Relaxed point defects in VAl2O4 (P4122)

Each is one defect in a periodic cell, named by the atoms that it adds and removes. Nearby atoms may have rearranged, and its site needn't be the most stable one. Unless it was free, the lattice is the bulk crystal's, which may come from another functional.

One interstitial H atom (Al16HO32V8, net moment 1 μB), relaxed in r2SCAN+U with the lattice free:
57
Lattice="-0.0001 0.0384 8.0554 5.7913 -5.7669 -0.0269 5.7911 5.7671 0.0271" pbc="T T T"
Al 8.663 1.42 0.015
O 4.233 -2.96 0.083
O 1.585 0.027 0.084
O 7.365 0.023 0.089
O 9.956 0.014 0.092
O 4.236 2.864 0.062
Al 1.524 -1.502 0.988
Al 7.306 -1.518 0.967
O 5.777 -1.62 1.889
O 2.966 1.547 1.889
O 8.777 1.514 1.926
O 5.752 4.232 1.924
Al 4.373 -2.9 2.013
V 4.421 -0.012 1.994
V 10.226 -0.012 1.994
Al 4.373 2.876 1.975
O 5.752 -4.256 2.064
O 2.966 -1.571 2.099
O 8.777 -1.538 2.062
O 5.777 1.596 2.099
Al 1.524 1.478 3
Al 7.306 1.494 3.021
O 4.237 -2.888 3.926
O 1.585 -0.051 3.904
O 7.365 -0.047 3.899
O 9.956 -0.038 3.896
O 4.233 2.936 3.905
O 7.354 -2.833 4.042
Al 2.918 -1.448 4.022
V 5.778 -1.41 4.006
Al 8.663 -1.444 3.973
V 5.79 4.363 4.047
O 4.203 -0.036 4.105
O 7.352 2.943 4.117
Al 4.289 1.496 5.025
Al 10.099 1.351 5.125
O 5.906 -4.107 5.899
O 8.583 -1.583 5.875
O 2.843 -1.54 5.922
O 5.819 1.565 5.925
Al 7.231 -2.859 5.996
V 1.39 0.007 6.022
V 7.183 0.007 6.022
H 10.236 0.007 6.022
Al 7.231 2.873 6.048
O 5.819 -1.551 6.119
O 2.843 1.554 6.122
O 5.906 4.121 6.145
O 8.583 1.597 6.168
Al 10.099 -1.336 6.919
Al 4.289 -1.481 7.019
O 7.352 -2.929 7.926
O 4.203 0.05 7.939
V 5.79 -4.349 7.996
V 5.778 1.425 8.037
Al 2.918 1.462 8.022
O 7.354 2.847 8.002
